Relaxed surfaces of ZrPtPd2 (Cmcm)

Miller indices refer to the conventional cell with roughly a = 5.6 Å, b = 9.8 Å, c = 9.2 Å. A slab's termination, or an adsorbate's site, needn't be the most stable one. Unless it was free, the lattice is the bulk crystal's, which may come from another functional.

A (001) slab (16 Pd, 8 Pt and 8 Zr atoms), relaxed in r2SCAN with the first 16 atoms held:
32
Lattice="5.6379 0 0 -2.819 4.9153 0 0 0 31.2563" pbc="T T F"
Pt 0 1.636 12.145
Zr 2.819 1.592 12.145
Pd -1.385 4.045 12.145
Pd 1.385 4.045 12.145
Zr 0 0 14.467
Pt 2.819 0 14.467
Pd -1.409 2.458 14.467
Pd 1.409 2.458 14.467
Pd 1.434 0.87 16.789
Pd 4.204 0.87 16.789
Zr 0 3.323 16.789
Pt 2.819 3.28 16.789
Zr 0 0 19.112
Pt 2.819 0 19.112
Pd -1.409 2.458 19.112
Pd 1.409 2.458 19.112
Pd 1.392 0.859 7.522
Pd 4.246 0.859 7.522
Zr 0 3.315 7.596
Pt 2.819 3.347 7.556
Pd 1.411 2.44 9.84
Pd 4.227 2.44 9.84
Pt 0 4.904 9.819
Zr 2.819 4.905 9.764
Pt 0 1.635 21.414
Pd -1.389 4.05 21.406
Pd 1.389 4.05 21.406
Zr 2.819 1.602 21.574
Zr 0 0.025 23.591
Pt 2.819 0.06 23.744
Pd 1.429 2.486 23.765
Pd 4.209 2.486 23.765

A (110) slab (24 Pd, 12 Pt and 12 Zr atoms), relaxed in r2SCAN with the first 16 atoms held:
48
Lattice="5.6663 0 0 0 9.2893 0 0 0 28.8324" pbc="T T F"
Pd 1.337 2.322 12.394
Pt 4.224 2.322 12.391
Zr 2.805 0 13.204
Pd 5.638 0 13.204
Zr 2.805 4.645 13.204
Pd 5.638 4.645 13.204
Pt 1.386 6.967 14.018
Pd 4.273 6.967 14.015
Pd 2.763 2.322 14.881
Zr 5.588 2.322 14.858
Pd 1.374 0 15.65
Pt 4.207 0 15.65
Pd 1.374 4.645 15.65
Pt 4.207 4.645 15.65
Zr 2.826 6.967 16.442
Pd 5.651 6.967 16.419
Pt 1.425 2.322 7.547
Pd 4.244 2.322 7.509
Pd 2.858 0.012 8.294
Pd 2.858 4.633 8.294
Zr 0.023 0.04 8.442
Zr 0.023 4.605 8.442
Pd 1.496 6.967 9.066
Pt 4.287 6.967 9.056
Zr 2.782 2.322 9.834
Pd 5.611 2.322 10.034
Pt 1.405 0 10.768
Pd 4.224 0.005 10.77
Pt 1.405 4.645 10.768
Pd 4.224 4.639 10.77
Zr 0.01 6.967 11.415
Pd 2.84 6.967 11.528
Pt 1.383 2.322 17.301
Pd 4.151 2.322 17.306
Pd 2.787 0.01 18.081
Pd 2.787 4.635 18.081
Zr 5.609 0.041 18.184
Zr 5.609 4.604 18.184
Pd 1.401 6.967 18.837
Pt 4.226 6.967 18.877
Zr 2.711 2.322 19.77
Pd 5.566 2.322 19.93
Pt 1.307 0 20.511
Pd 4.161 0.028 20.542
Pt 1.307 4.645 20.511
Pd 4.161 4.617 20.542
Zr 5.632 6.967 21.141
Pd 2.772 6.967 21.178

A (010) slab (24 Pd, 12 Pt and 12 Zr atoms), relaxed in r2SCAN with the first 16 atoms held:
48
Lattice="5.6379 0 0 0 9.2893 0 0 0 29.0242" pbc="T T F"
Zr 2.819 6.967 12.415
Pt 0 6.967 12.459
Pd 1.409 0 13.281
Pd 4.228 0 13.281
Pd 1.409 4.645 13.281
Pd 4.228 4.645 13.281
Zr 0 2.322 14.147
Pt 2.819 2.322 14.103
Pd 1.385 6.967 14.869
Pd 4.253 6.967 14.869
Pt 0 0 15.739
Zr 2.819 0 15.739
Pt 0 4.645 15.739
Zr 2.819 4.645 15.739
Pd 1.385 2.322 16.609
Pd 4.253 2.322 16.609
Zr 0 6.967 7.674
Pt 2.819 6.967 7.705
Pd 1.402 0.006 8.377
Pd 4.236 0.006 8.377
Pd 1.402 4.639 8.377
Pd 4.236 4.639 8.377
Pt 0 2.322 9.037
Zr 2.819 2.322 9.216
Pd 1.409 6.967 10.011
Pd 4.229 6.967 10.011
Zr 0 0.038 10.741
Zr 0 4.607 10.741
Pt 2.819 0.02 10.834
Pt 2.819 4.625 10.834
Pd 1.438 2.322 11.684
Pd 4.2 2.322 11.684
Zr 0 6.967 17.448
Pt 2.819 6.967 17.366
Pd 1.406 4.663 18.179
Pd 4.232 4.663 18.179
Pd 1.406 9.271 18.179
Pd 4.232 9.271 18.179
Pt 0 2.322 18.986
Zr 2.819 2.322 19.185
Pd 1.436 6.967 19.844
Pd 4.202 6.967 19.844
Pt 2.819 0.029 20.646
Zr 0 0.064 20.562
Zr 0 4.581 20.562
Pt 2.819 4.616 20.646
Pd 1.43 2.322 21.487
Pd 4.207 2.322 21.487

A (021) slab (24 Pd, 12 Pt and 12 Zr atoms), relaxed in r2SCAN with the first 16 atoms held:
48
Lattice="5.6379 0 0 -2.819 10.5096 0 0 0 26.538" pbc="T T F"
Pt 0 2.818 11.845
Zr 2.819 2.797 11.883
Zr 0 0 12.204
Pt 2.819 0 12.204
Pd -1.409 5.255 12.204
Pd 1.409 5.255 12.204
Zr 0 7.712 12.525
Pt 2.819 7.692 12.564
Pd 1.434 1.646 14.059
Pd 4.204 1.646 14.059
Zr 0 4.105 14.376
Pt 2.819 4.105 14.376
Pd -1.409 9.36 14.376
Pd 1.409 9.36 14.376
Pd -1.434 6.565 14.693
Pd 1.434 6.565 14.693
Zr -0.001 5.082 7.616
Pt 2.818 5.176 7.607
Pd -1.42 7.586 7.829
Pd 1.42 7.586 7.829
Pt 0 2.337 7.908
Zr 2.818 2.257 7.871
Zr 2.82 10.084 8.127
Pt 0 10.029 8.27
Pd 1.393 3.935 9.712
Pd 4.244 3.936 9.712
Pd 1.409 1.149 10.025
Pd 4.229 1.149 10.025
Pt 0 6.395 10.01
Zr 2.819 6.471 9.969
Pd -1.398 8.875 10.346
Pd 1.398 8.875 10.346
Pt 2.819 0.525 16.17
Zr 0 0.471 16.345
Pd 1.409 2.96 16.512
Pd 4.229 2.96 16.512
Zr 0 8.187 16.603
Pt 2.819 8.222 16.559
Pt 0 5.369 16.898
Zr 2.819 5.424 16.981
Pd -1.436 9.859 18.413
Pd 1.436 9.859 18.413
Zr 2.819 1.754 18.566
Pd -1.42 7.039 18.649
Pd 1.421 7.039 18.649
Pt 0 1.762 18.69
Pd 1.404 4.168 18.979
Pd 4.234 4.169 18.979
